Relaxed point defects in CaBCBeN (P4/mbm)

Each is one defect in a periodic cell, named by the atoms that it adds and removes. Nearby atoms may have rearranged, and its site needn't be the most stable one. Unless it was free, the lattice is the bulk crystal's, which may come from another functional.

C in place of one Ca atom (B16Be16C17Ca15N16, charge -1, atomic moments summing to 0.5 μB), loosely relaxed in r2SCAN:
80
Lattice="5.4289 5.4289 -7.1424 5.4289 -5.4289 -7.1424 -5.4289 5.4289 -7.1424" pbc="T T T"
Be 6.068 3.458 -17.927
Be 3.466 4.765 -17.946
N 3.621 6.361 -17.776
N 4.471 3.587 -17.715
Ca 2.755 2.727 -16.153
Ca 8.08 2.743 -16.172
B 8.799 0.599 -14.346
B 3.477 0.725 -14.309
C 1.892 0.826 -14.305
C 7.249 0.816 -14.318
C 4.569 1.828 -14.291
B 6.172 1.934 -14.282
B 4.68 3.444 -14.269
C 0.876 3.56 -14.343
B 1.98 4.668 -14.286
C 1.867 6.264 -14.282
B 0.774 7.367 -14.324
C 0.87 8.965 -14.349
B 0.854 1.939 -14.207
C 6.297 3.545 -14.239
C 3.585 4.537 -14.249
B 3.482 6.146 -14.244
C -0.422 1.972 -13.063
Ca 5.427 -0.031 -12.447
Ca 2.663 2.687 -12.38
Ca 8.089 2.702 -12.371
Ca 0.024 5.415 -12.384
Ca 5.417 5.39 -12.407
Ca 2.681 8.141 -12.433
Be -0.584 1.909 -11.088
Be 6.135 -2.051 -10.757
N 7.239 -0.945 -10.844
Be 1.985 0.628 -10.767
N 3.64 0.89 -10.842
Be 4.736 2.002 -10.763
N 0.933 7.232 -10.823
N 4.527 -1.804 -10.67
Be 3.404 -0.705 -10.704
Be 7.475 0.656 -10.722
N 6.346 1.76 -10.713
Be 6.107 3.369 -10.661
N -0.917 3.628 -10.73
N 4.493 3.612 -10.701
N 1.773 4.512 -10.653
Be -2.02 4.72 -10.722
Be 2.028 6.114 -10.695
N -1.776 6.326 -10.707
Be -0.672 7.447 -10.682
N 1.825 -0.97 -10.581
Be 0.668 3.371 -10.579
Be 3.387 4.727 -10.634
N 3.644 6.338 -10.608
N 0.994 1.811 -10.52
Ca -0.017 0.032 -9.103
Ca 5.442 0.001 -9.017
Ca -2.586 2.645 -9.044
Ca 2.713 2.626 -8.988
Ca -0.03 5.398 -8.966
Ca 5.47 5.379 -8.961
C 4.531 -3.691 -7.193
C 4.58 1.812 -7.163
B 4.701 3.439 -7.173
C 3.556 4.494 -7.245
B 1.948 4.607 -7.188
B 4.733 -1.902 -7.119
C 3.584 -0.908 -7.103
B 1.952 -0.785 -7.099
B 3.477 0.726 -7.127
C 1.868 0.818 -7.083
C -0.852 1.813 -7.058
B 0.759 1.916 -7.089
B -0.756 3.424 -7.098
C 0.86 3.523 -7.126
C -1.849 4.524 -7.129
B -3.472 4.642 -7.13
Ca 2.766 2.713 -5.29
N 1.786 -0.947 -3.567
Be 2.042 0.665 -3.569
N 0.936 1.769 -3.566
Be -0.675 2.015 -3.519

C in place of one Ca atom (B16Be16C17Ca15N16, charge -3, atomic moments summing to 0.5 μB), loosely relaxed in r2SCAN:
80
Lattice="5.4289 5.4289 -7.1424 5.4289 -5.4289 -7.1424 -5.4289 5.4289 -7.1424" pbc="T T T"
Be 6.074 3.447 -17.902
Be 3.463 4.759 -17.931
N 4.473 3.583 -17.697
N 3.621 6.354 -17.744
Ca 2.738 2.712 -16.104
Ca 8.105 2.745 -16.125
B 8.856 0.654 -14.351
C 0.885 3.573 -14.41
B 3.464 0.72 -14.296
C 1.894 0.807 -14.311
C 7.27 0.824 -14.295
C 4.572 1.823 -14.291
B 6.178 1.928 -14.277
B 4.682 3.447 -14.262
B 1.963 4.653 -14.299
C 1.87 6.271 -14.279
B 0.779 7.369 -14.315
C 0.875 8.969 -14.331
B 0.775 1.914 -14.209
C 6.298 3.55 -14.235
C 3.588 4.536 -14.245
B 3.481 6.149 -14.246
C -0.426 2.052 -13.099
Ca 5.428 -0.036 -12.457
Ca 2.593 2.657 -12.442
Ca 8.133 2.71 -12.412
Ca 0.014 5.371 -12.419
Ca 5.416 5.396 -12.418
Ca 2.683 8.142 -12.444
Be -0.59 1.898 -11.135
N 7.241 -0.944 -10.877
Be 1.987 0.626 -10.761
N 3.636 0.884 -10.838
Be 4.729 1.999 -10.774
N 0.927 7.226 -10.817
Be 6.139 -2.049 -10.749
N 4.531 -1.806 -10.66
Be 3.407 -0.71 -10.692
Be 7.475 0.659 -10.728
N 6.342 1.759 -10.718
Be 6.109 3.369 -10.67
N -0.919 3.633 -10.685
N 4.493 3.607 -10.701
Be -2.02 4.722 -10.712
Be 3.386 4.718 -10.654
Be 2.022 6.111 -10.702
N -1.785 6.328 -10.717
N 3.639 6.333 -10.669
Be -0.678 7.44 -10.682
N 1.828 -0.974 -10.567
Be 0.658 3.363 -10.555
N 1.768 4.506 -10.636
N 0.99 1.805 -10.524
Ca -0.025 0.043 -9.088
Ca 5.448 -0.017 -8.973
Ca -2.577 2.646 -9.036
Ca 2.722 2.636 -8.977
Ca -0.028 5.392 -8.943
C 4.549 -3.642 -7.355
C 4.583 1.815 -7.155
B 4.705 3.452 -7.157
C 3.572 4.516 -7.21
B 1.964 4.617 -7.167
B 4.704 -1.974 -7.124
C 3.569 -0.892 -7.095
B 1.952 -0.776 -7.094
B 3.484 0.715 -7.109
C 1.858 0.835 -7.077
C -0.853 1.814 -7.066
B 0.765 1.921 -7.093
B -0.752 3.428 -7.101
C 0.876 3.53 -7.123
C -1.828 4.513 -7.119
B -3.468 4.652 -7.126
Ca 2.764 2.711 -5.3
N 1.786 -0.944 -3.567
Be 2.037 0.667 -3.571
N 0.932 1.77 -3.561
Be -0.678 2.011 -3.518
Ca 0.056 -0.039 -1.776

C in place of one Be atom (B16Be15C17Ca16N16, charge +2), loosely relaxed in r2SCAN:
80
Lattice="5.4289 5.4289 -7.1424 5.4289 -5.4289 -7.1424 -5.4289 5.4289 -7.1424" pbc="T T T"
Ca 5.397 5.378 -19.641
Be 6.095 3.454 -17.856
N 4.484 3.639 -17.857
Be 3.387 4.74 -17.857
N 3.666 6.376 -17.858
Ca 2.702 2.706 -16.137
Ca 8.132 2.716 -16.112
Ca 5.395 5.38 -16.069
Ca 2.667 8.107 -16.07
B 3.456 0.742 -14.284
B 8.887 0.743 -14.295
C 1.843 0.854 -14.258
C 7.271 0.854 -14.295
C 4.557 1.845 -14.285
B 0.743 1.955 -14.264
B 6.173 1.959 -14.283
B 4.674 3.457 -14.287
C 0.857 3.568 -14.257
C 6.287 3.569 -14.286
C 3.572 4.558 -14.272
B 1.954 4.668 -14.277
B 3.458 6.172 -14.274
C 1.842 6.283 -14.277
B 0.744 7.387 -14.287
C 0.858 8.997 -14.284
Ca 2.772 2.702 -12.537
Ca 8.094 2.68 -12.499
Ca 5.431 5.414 -12.457
Ca -0.014 5.485 -12.537
Ca 2.701 8.144 -12.458
Ca 5.421 -0.013 -12.432
Be 6.076 -2.066 -10.713
N 4.435 -1.828 -10.714
N 7.2 -0.94 -10.713
N 1.695 -0.777 -10.711
Be 3.346 -0.659 -10.714
Be 7.457 0.674 -10.714
Be 2.049 0.808 -10.712
N 3.639 0.949 -10.715
N 6.36 1.774 -10.713
Be -0.678 2.03 -10.714
Be 4.763 2.036 -10.714
N 0.979 2.073 -10.711
Be 6.166 3.381 -10.714
C 0.735 3.453 -10.721
N 4.54 3.644 -10.714
N -0.645 3.685 -10.713
N 1.69 4.412 -10.713
Be 3.412 4.695 -10.714
Be -1.908 4.759 -10.713
Be 1.985 6.129 -10.713
N -1.757 6.346 -10.714
N 3.573 6.278 -10.714
N 0.939 7.261 -10.713
Be -0.674 7.474 -10.714
Ca 5.421 -0.012 -8.995
Ca 5.431 5.416 -8.969
Ca 2.771 2.703 -8.889
Ca -0.014 5.484 -8.89
C 1.843 0.853 -7.169
C -0.873 1.843 -7.155
B 0.743 1.955 -7.165
B -0.759 3.457 -7.164
C 0.857 3.568 -7.171
C -1.857 4.559 -7.167
C 3.572 4.558 -7.153
C 4.556 -3.585 -7.128
B 4.67 -1.972 -7.122
C 3.571 -0.87 -7.116
B 1.957 -0.758 -7.142
B 3.456 0.742 -7.141
C 4.557 1.845 -7.14
B 4.674 3.457 -7.139
B -3.471 4.671 -7.141
B 1.954 4.668 -7.149
Ca 2.702 2.706 -5.289
N 1.933 -1.014 -3.57
Be 2.059 0.633 -3.571
N 0.894 1.726 -3.57
Be -0.733 1.977 -3.57

C in place of one B atom (B15Be16C17Ca16N16, charge +1), loosely relaxed in r2SCAN:
80
Lattice="5.4289 5.4289 -7.1424 5.4289 -5.4289 -7.1424 -5.4289 5.4289 -7.1424" pbc="T T T"
Be 6.112 3.402 -17.856
Be 3.398 4.745 -17.867
N 3.644 6.35 -17.88
N 4.502 3.635 -17.844
Ca 2.714 2.708 -16.18
Ca 2.715 8.139 -16.15
B 3.463 0.739 -14.284
C 1.856 0.848 -14.285
B 8.921 0.778 -14.283
C 7.298 0.889 -14.286
C 4.551 1.847 -14.285
B 0.788 1.957 -14.287
B 6.17 1.982 -14.284
B 4.602 3.448 -14.282
C 0.911 3.626 -14.285
C 6.237 3.6 -14.285
C 1.936 4.644 -14.287
C 3.478 4.566 -14.283
C 1.849 6.194 -14.284
B 3.471 6.188 -14.284
B 0.735 7.319 -14.283
C 0.886 8.953 -14.286
Ca 0.013 -0.001 -12.432
Ca 5.429 0.007 -12.439
Ca 2.716 2.707 -12.39
Ca -0.008 5.432 -12.389
Ca 5.422 5.429 -12.415
Ca 2.715 8.138 -12.419
Be 6.113 -2.026 -10.736
N 4.501 -1.793 -10.722
N 1.787 -0.918 -10.708
N 7.216 -0.918 -10.714
Be 3.397 -0.684 -10.726
Be 2.033 0.687 -10.698
Be 7.462 0.688 -10.723
N 3.644 0.922 -10.716
N 0.931 1.797 -10.704
N 6.358 1.797 -10.699
Be -0.681 2.029 -10.723
Be 4.749 2.031 -10.714
Be 0.684 3.402 -10.69
Be 6.112 3.402 -10.714
N -0.927 3.636 -10.708
N 4.501 3.635 -10.726
N 1.787 4.511 -10.711
Be -2.031 4.745 -10.702
Be 3.398 4.745 -10.703
Be 2.034 6.117 -10.704
N -1.785 6.351 -10.714
N 3.644 6.351 -10.692
N 0.929 7.225 -10.727
Be -0.681 7.46 -10.715
Ca 2.713 -2.695 -8.998
Ca -0.002 0.002 -9.011
Ca 5.423 0.002 -9.039
Ca 2.713 2.715 -8.985
Ca 0.002 5.432 -8.988
C 4.613 -3.529 -7.142
B 4.675 -1.924 -7.142
C 3.566 -0.853 -7.141
B 1.928 -0.74 -7.145
B 3.453 0.751 -7.143
C 1.843 0.865 -7.142
C -0.869 1.845 -7.142
C 4.562 1.84 -7.143
B 0.748 1.965 -7.143
B -0.746 3.468 -7.141
B 4.694 3.457 -7.14
C 0.867 3.584 -7.141
B -3.456 4.642 -7.143
C -1.848 4.561 -7.141
C 3.602 4.585 -7.142
B 1.977 4.694 -7.143
Ca 2.714 -2.699 -5.287
Ca 2.719 2.715 -5.299
N 1.788 -0.918 -3.576
Be 2.033 0.687 -3.587
N 0.931 1.797 -3.582
Be -0.681 2.03 -3.562
Ca 0.018 0 -1.854

Ca in place of one N atom (B16Be16C16Ca17N15, charge +3), loosely relaxed in r2SCAN:
80
Lattice="5.4289 5.4289 -7.1424 5.4289 -5.4289 -7.1424 -5.4289 5.4289 -7.1424" pbc="T T T"
Ca 5.374 5.372 -19.626
N 4.511 3.601 -17.888
Be 3.392 4.721 -17.896
N 3.637 6.339 -17.907
Be 6.124 3.331 -17.84
Ca 2.688 2.732 -16.163
Ca 5.382 5.42 -16.148
Ca 2.709 8.108 -16.147
C 7.28 0.879 -14.761
B 8.904 0.76 -14.578
B 6.174 1.975 -14.467
B 3.461 0.746 -14.289
C 4.564 1.844 -14.335
B 4.674 3.454 -14.276
C 6.291 3.575 -14.319
B 1.937 4.652 -14.274
B 3.478 6.193 -14.255
B 0.74 7.391 -14.277
C 0.867 9.003 -14.32
C 1.854 0.861 -14.235
B 0.74 1.957 -14.212
C 0.855 3.571 -14.178
C 3.569 4.56 -14.23
C 1.841 6.28 -14.232
Ca 5.487 0.005 -12.511
Ca 2.759 2.523 -12.488
Ca 8.092 2.662 -12.472
Ca -0.196 5.471 -12.497
Ca 2.619 5.346 -11.911
Be 6.076 -2.068 -10.801
N 1.782 -0.959 -10.767
N 7.198 -0.944 -10.787
Be 3.408 -0.687 -10.798
Be 2.003 0.634 -10.77
N 3.625 0.898 -10.793
Be -0.685 2.025 -10.779
Be -2.076 4.715 -10.77
N -1.811 6.332 -10.785
N 4.464 -1.842 -10.743
Be 7.442 0.675 -10.75
N 0.947 1.807 -10.728
N 6.325 1.796 -10.744
Be 4.712 2.027 -10.712
Be 6.051 3.408 -10.697
N -0.911 3.654 -10.722
Be -0.683 7.419 -10.711
Be 0.667 3.379 -10.643
N 4.379 3.661 -10.644
N 0.951 7.084 -10.644
N 3.6 6.307 -10.098
Be 3.602 4.717 -9.685
Be 2.013 6.317 -9.675
Ca 5.444 -0.025 -9.024
Ca 2.672 2.454 -8.974
Ca -0.258 5.384 -8.978
Ca 2.824 -2.408 -8.928
C 3.595 4.565 -7.616
B 1.954 4.668 -7.56
B 4.688 3.457 -7.325
C 0.858 3.571 -7.266
C 4.556 1.853 -7.193
C 4.561 -3.581 -7.121
B 4.67 -1.975 -7.073
C 3.574 -0.86 -7.086
B 1.956 -0.743 -7.122
B 3.455 0.749 -7.145
C 1.843 0.86 -7.115
C -0.868 1.848 -7.083
B 0.744 1.969 -7.147
B -0.745 3.462 -7.148
C -1.852 4.561 -7.124
B -3.455 4.669 -7.126
Ca 2.718 2.768 -5.362
Ca -2.739 2.861 -5.354
Ca 0.138 -0.03 -5.344
Be 2.031 0.691 -3.655
N 1.756 -0.936 -3.634
N 0.881 1.751 -3.596
Be -0.737 1.974 -3.424
Ca 0.303 0.109 -1.786

Ca in place of one N atom (B16Be16C16Ca17N15, charge +5), loosely relaxed in r2SCAN:
80
Lattice="5.4289 5.4289 -7.1424 5.4289 -5.4289 -7.1424 -5.4289 5.4289 -7.1424" pbc="T T T"
Ca 5.379 5.351 -19.639
N 3.651 6.358 -18.055
Be 3.399 4.733 -17.97
Be 6.123 3.317 -17.866
N 4.511 3.592 -17.929
Ca 2.701 2.761 -16.183
Ca 5.374 5.369 -16.175
Ca 2.651 8.087 -16.177
C 7.294 0.903 -14.878
B 8.922 0.776 -14.645
B 6.172 1.996 -14.482
B 3.458 0.748 -14.264
C 4.563 1.854 -14.301
C 6.296 3.581 -14.281
B 3.476 6.186 -14.258
C 0.872 9.004 -14.292
C 1.855 0.86 -14.185
B 0.744 1.961 -14.189
B 4.679 3.456 -14.232
C 3.574 4.568 -14.191
B 1.94 4.655 -14.248
C 1.853 6.284 -14.187
B 0.745 7.392 -14.232
C 0.861 3.578 -14.145
Ca 5.46 -0.012 -12.513
Ca 2.723 2.485 -12.481
Ca 8.069 2.667 -12.487
Ca -0.227 5.436 -12.475
Ca 2.527 5.233 -11.865
Be 6.079 -2.062 -10.814
N 4.465 -1.835 -10.761
N 1.77 -0.966 -10.766
N 7.202 -0.937 -10.85
Be 3.395 -0.686 -10.84
Be 7.451 0.686 -10.827
N 3.614 0.893 -10.816
N 6.313 1.799 -10.777
Be 4.708 2.01 -10.772
Be -0.649 2.062 -10.845
N -1.816 6.322 -10.805
Be -0.702 7.419 -10.77
Be 1.987 0.639 -10.678
Be 6.03 3.411 -10.719
N 4.305 3.643 -10.688
Be -2.081 4.698 -10.671
N 0.934 7.021 -10.687
N 0.958 1.833 -10.451
N -0.894 3.662 -10.447
N 3.591 6.294 -10.162
Be 3.766 4.754 -9.674
Be 2.046 6.481 -9.677
Be 0.381 3.099 -9.626
Ca 5.475 -0.014 -9.042
Ca 2.834 2.395 -8.968
Ca -0.316 5.549 -8.967
Ca 2.872 -2.312 -8.9
C 0.848 3.559 -7.7
C 3.617 4.577 -7.731
B 1.977 4.693 -7.716
B 0.744 1.945 -7.319
B -0.771 3.457 -7.317
B 4.712 3.452 -7.345
C 4.569 1.849 -7.163
C -0.856 1.86 -7.209
C 4.57 -3.576 -7.144
B 1.955 -0.731 -7.084
B 3.462 0.743 -7.118
C 1.849 0.868 -7.121
C -1.845 4.566 -7.123
B -3.443 4.667 -7.091
B 4.681 -1.97 -7.045
C 3.577 -0.856 -7.031
Ca 2.703 2.747 -5.372
Ca -2.699 2.818 -5.352
Ca 0.114 0.009 -5.346
Be 2.031 0.685 -3.694
N 1.743 -0.937 -3.623
N 0.885 1.756 -3.614
Be -0.734 1.98 -3.441
Ca 0.404 0.153 -1.764

Ca in place of one N atom (B16Be16C16Ca17N15, charge +4, atomic moments summing to 0.5 μB), loosely relaxed in r2SCAN:
80
Lattice="5.4289 5.4289 -7.1424 5.4289 -5.4289 -7.1424 -5.4289 5.4289 -7.1424" pbc="T T T"
Ca 5.375 5.365 -19.621
N 4.509 3.592 -17.881
Be 3.385 4.714 -17.886
N 3.625 6.33 -17.899
Be 6.12 3.323 -17.835
Ca 2.691 2.738 -16.16
Ca 5.387 5.409 -16.147
Ca 2.695 8.109 -16.149
C 7.285 0.886 -14.811
B 8.912 0.766 -14.613
B 6.173 1.981 -14.488
B 3.466 0.741 -14.293
C 4.568 1.844 -14.346
B 4.681 3.455 -14.274
C 6.297 3.575 -14.314
B 1.941 4.656 -14.256
B 3.48 6.194 -14.251
B 0.744 7.396 -14.273
C 0.866 9.007 -14.314
C 1.86 0.861 -14.219
B 0.743 1.96 -14.189
C 3.574 4.563 -14.217
C 1.848 6.285 -14.213
C 0.86 3.575 -14.14
Ca 5.473 -0.002 -12.497
Ca 2.779 2.504 -12.512
Ca 8.082 2.664 -12.469
Ca -0.207 5.494 -12.513
Ca 2.603 5.308 -11.883
Be 6.07 -2.071 -10.794
N 1.776 -0.969 -10.765
N 7.192 -0.948 -10.781
Be 3.404 -0.691 -10.805
Be 2 0.627 -10.78
N 3.618 0.893 -10.793
Be -0.705 2.005 -10.775
Be -2.088 4.713 -10.782
N -1.816 6.326 -10.795
N 4.458 -1.846 -10.743
Be 7.433 0.672 -10.744
N 0.943 1.799 -10.744
N 6.313 1.797 -10.74
Be 4.701 2.019 -10.707
Be 0.614 3.333 -10.724
Be 6.038 3.407 -10.694
N -0.923 3.65 -10.74
Be -0.693 7.412 -10.707
N 4.341 3.654 -10.645
N 0.942 7.051 -10.648
N 3.592 6.299 -10.094
Be 3.698 4.735 -9.647
Be 2.026 6.414 -9.65
Ca 5.452 -0.022 -9.022
Ca 2.668 2.445 -8.979
Ca -0.27 5.383 -8.979
Ca 2.86 -2.36 -8.904
C 3.602 4.569 -7.667
B 1.963 4.677 -7.547
B 4.694 3.453 -7.347
C 0.87 3.582 -7.284
C 4.557 1.856 -7.205
B 0.748 1.971 -7.156
B -0.745 3.462 -7.159
C 4.566 -3.578 -7.122
C 3.579 -0.853 -7.069
B 1.959 -0.739 -7.109
B 3.455 0.752 -7.147
C 1.843 0.862 -7.119
C -0.861 1.855 -7.089
C -1.85 4.558 -7.13
B -3.452 4.671 -7.114
B 4.678 -1.971 -7.048
Ca 2.712 2.758 -5.35
Ca 0.147 -0.027 -5.348
Ca -2.737 2.858 -5.349
Be 2.026 0.69 -3.663
N 1.744 -0.935 -3.627
N 0.875 1.748 -3.596
Be -0.742 1.97 -3.426
Ca 0.357 0.141 -1.769

Ca in place of one C atom (B16Be16C15Ca17N16, charge +2), loosely relaxed in r2SCAN:
80
Lattice="5.4289 5.4289 -7.1424 5.4289 -5.4289 -7.1424 -5.4289 5.4289 -7.1424" pbc="T T T"
Ca 5.415 5.359 -19.494
N 4.514 3.628 -17.863
Be 3.367 4.721 -17.926
N 3.617 6.326 -17.868
Be 6.126 3.395 -17.81
Ca 3.148 2.728 -16.108
Ca 8.082 2.668 -16.105
B 2.199 4.914 -14.752
B 8.773 0.627 -14.264
C 7.209 0.805 -14.296
B 6.168 1.942 -14.252
B 3.434 0.804 -14.223
C 1.781 0.972 -14.231
C 4.561 1.881 -14.192
B 4.734 3.495 -14.219
C 6.342 3.558 -14.249
C 3.654 4.591 -14.248
B 3.482 6.194 -14.2
C 1.875 6.365 -14.247
B 0.78 7.449 -14.224
C 0.838 9.055 -14.243
B 0.526 1.876 -14.016
Ca 5.378 0.061 -12.475
Ca 2.668 2.784 -12.464
Ca 0.068 5.383 -12.455
Ca 8.076 2.698 -12.359
Be 6.093 -2.048 -11.181
N 7.191 -0.947 -10.998
N 4.505 -1.817 -10.81
Be 7.439 0.656 -10.8
Be 4.719 2.071 -10.811
N 1.773 4.494 -10.792
Be -0.643 7.433 -10.799
Be 3.415 -0.681 -10.68
Be 2.036 0.686 -10.692
N 3.648 0.935 -10.692
N 0.911 1.776 -10.668
N 6.348 1.806 -10.743
Be -0.703 2.008 -10.692
Be 0.664 3.381 -10.701
Be 6.108 3.414 -10.683
N -0.945 3.62 -10.675
N 4.501 3.652 -10.731
Be -2.031 4.748 -10.698
Be 3.385 4.739 -10.716
Be 2.025 6.101 -10.708
N -1.775 6.356 -10.702
N 0.942 7.221 -10.724
N 1.803 -0.926 -10.638
N 3.623 6.335 -10.601
Ca 0.016 0.012 -8.976
Ca 5.445 0.442 -8.983
Ca -2.7 2.727 -8.985
Ca 2.702 2.694 -8.996
Ca -0.024 5.413 -8.991
Ca 5.387 5.36 -8.973
Ca 5.939 -2.203 -8.881
C 3.523 4.502 -7.154
C 3.681 -0.938 -7.081
B 2.011 -0.787 -7.127
B 3.516 0.714 -7.076
C 1.902 0.822 -7.115
C 4.593 1.845 -7.057
C -0.864 1.859 -7.102
B 0.771 1.933 -7.114
B -0.785 3.475 -7.113
C 0.827 3.538 -7.117
B 4.66 3.455 -7.11
C -1.896 4.619 -7.126
B 1.907 4.626 -7.137
B -3.497 4.728 -7.13
C 4.445 -3.7 -7.007
B 4.591 -2.186 -6.87
Ca 0.055 -0.019 -5.286
Ca 2.78 2.666 -5.327
Ca -2.738 2.759 -5.272
N 0.901 1.797 -3.672
Be -0.722 1.989 -3.648
N 1.781 -0.904 -3.502
Be 2.035 0.705 -3.544

Ca in place of one C atom (B16Be16C15Ca17N16, charge +4), loosely relaxed in r2SCAN:
80
Lattice="5.4289 5.4289 -7.1424 5.4289 -5.4289 -7.1424 -5.4289 5.4289 -7.1424" pbc="T T T"
Ca 5.371 5.331 -19.496
N 4.511 3.615 -17.902
Be 6.127 3.392 -17.837
Be 3.39 4.734 -17.809
N 3.624 6.331 -17.843
Ca 3.142 2.581 -16.259
Ca 8.083 2.68 -16.128
B 8.783 0.638 -14.278
C 7.219 0.801 -14.306
C 4.561 1.862 -14.259
B 6.174 1.93 -14.289
B 4.759 3.45 -14.262
C 6.336 3.548 -14.278
C 3.678 4.551 -14.317
B 2.288 4.998 -14.305
B 3.501 6.208 -14.317
C 1.832 6.382 -14.326
B 0.732 7.469 -14.261
C 0.828 9.047 -14.277
B 3.431 0.788 -14.228
C 1.793 0.953 -14.219
B 0.545 1.83 -13.984
Ca 5.387 0.065 -12.494
Ca 2.663 2.743 -12.435
Ca 8.047 2.655 -12.357
Ca 0.023 5.372 -12.43
Be 6.133 -2.007 -11.03
Be 4.714 2.092 -10.879
Be -0.621 7.426 -10.869
N 3.639 0.945 -10.789
N 6.337 1.804 -10.76
N 4.501 3.663 -10.793
N 1.776 4.497 -10.763
N -1.762 6.346 -10.786
N 0.956 7.223 -10.775
N 4.531 -1.785 -10.707
N 1.8 -0.925 -10.67
Be 3.4 -0.677 -10.719
Be 2.029 0.687 -10.745
Be 7.452 0.678 -10.668
N 0.915 1.781 -10.672
Be -0.697 2.014 -10.707
Be 0.666 3.383 -10.71
Be 6.103 3.417 -10.702
N -0.942 3.623 -10.69
Be -2.031 4.741 -10.75
Be 3.387 4.748 -10.737
Be 2.035 6.103 -10.73
N 3.642 6.35 -10.688
N 7.198 -0.937 -10.542
Ca 5.292 0.435 -9.124
Ca 0.079 0.03 -9.008
Ca 2.684 2.711 -9.02
Ca -2.685 2.793 -9.014
Ca -0.006 5.4 -9.016
Ca 5.398 5.372 -8.985
Ca 5.974 -2.155 -8.759
C 3.521 4.506 -7.164
C 3.661 -0.934 -7.075
B 1.996 -0.782 -7.126
B 3.497 0.705 -7.085
C 1.885 0.819 -7.108
C 4.574 1.837 -7.109
C -0.868 1.855 -7.121
B 0.767 1.929 -7.088
B -0.789 3.476 -7.087
B 4.648 3.458 -7.144
C -1.898 4.604 -7.106
B 1.908 4.626 -7.123
B -3.494 4.712 -7.127
C 4.464 -3.687 -6.998
C 0.822 3.536 -7.031
B 4.546 -2.169 -6.839
Ca 0.031 -0.024 -5.263
Ca -2.742 2.742 -5.256
Ca 2.782 2.671 -5.346
Be 2.039 0.69 -3.574
N 0.936 1.825 -3.561
Be -0.695 2.016 -3.621
N 1.781 -0.905 -3.532

Ca in place of one C atom (B16Be16C15Ca17N16, charge +6), loosely relaxed in r2SCAN:
80
Lattice="5.4289 5.4289 -7.1424 5.4289 -5.4289 -7.1424 -5.4289 5.4289 -7.1424" pbc="T T T"
Ca 5.362 5.298 -19.403
N 4.502 3.614 -17.884
Be 6.115 3.383 -17.837
Be 3.378 4.729 -17.766
N 3.62 6.327 -17.814
Ca 3.118 2.577 -16.27
Ca 8.028 2.66 -16.229
B 3.487 0.733 -14.262
C 7.275 0.857 -14.285
C 1.869 0.967 -14.285
C 4.578 1.843 -14.266
B 6.208 1.95 -14.281
B 4.764 3.437 -14.264
C 6.336 3.563 -14.275
C 3.682 4.537 -14.303
B 2.312 5.009 -14.299
B 3.503 6.21 -14.297
C 1.815 6.371 -14.309
B 0.725 7.46 -14.264
C 0.856 9.047 -14.274
B 8.838 0.681 -14.235
B 0.599 1.509 -14.081
Ca 5.413 0.06 -12.468
Ca 2.714 2.698 -12.389
Ca -0.019 5.424 -12.383
Ca 8.011 2.641 -12.258
Be 6.13 -2.011 -10.936
Be 4.718 2.079 -10.864
N 1.768 4.49 -10.857
Be -0.635 7.431 -10.852
N 3.637 0.938 -10.802
Be 0.659 3.379 -10.756
N 4.493 3.653 -10.787
Be 3.377 4.743 -10.794
Be 2.029 6.093 -10.789
N -1.773 6.347 -10.799
N 0.943 7.214 -10.777
N 1.793 -0.934 -10.673
Be 3.397 -0.681 -10.704
Be 2.027 0.679 -10.742
N 0.914 1.777 -10.708
N 6.335 1.794 -10.741
Be -0.698 2.014 -10.718
Be 6.094 3.405 -10.698
N -0.948 3.623 -10.726
Be -2.041 4.741 -10.748
N 3.634 6.343 -10.736
N 4.527 -1.79 -10.626
Be 7.446 0.664 -10.624
N 7.194 -0.943 -10.476
Ca 5.284 0.421 -9.138
Ca 5.38 5.323 -9.085
Ca 0.06 0.041 -9.021
Ca 2.684 2.742 -9.043
Ca -2.673 2.769 -9.025
Ca 0.02 5.401 -9.037
Ca 5.951 -2.169 -8.652
C 3.667 -0.841 -7.153
B 1.921 -0.717 -7.143
B 3.447 0.782 -7.123
C 1.866 0.857 -7.123
C -0.858 1.862 -7.115
C 4.562 1.867 -7.124
B 0.758 1.962 -7.098
B -0.748 3.469 -7.099
B 4.678 3.481 -7.137
C 0.854 3.571 -7.059
B -3.419 4.619 -7.14
C -1.864 4.578 -7.124
C 3.578 4.562 -7.139
B 1.962 4.665 -7.121
C 4.574 -3.558 -6.981
B 4.187 -2.117 -6.945
Ca 0.027 -0.009 -5.252
Ca 2.775 2.701 -5.321
Ca -2.724 2.734 -5.246
Be 2.034 0.688 -3.554
Be -0.697 2.016 -3.577
N 1.771 -0.913 -3.538
N 0.929 1.822 -3.464
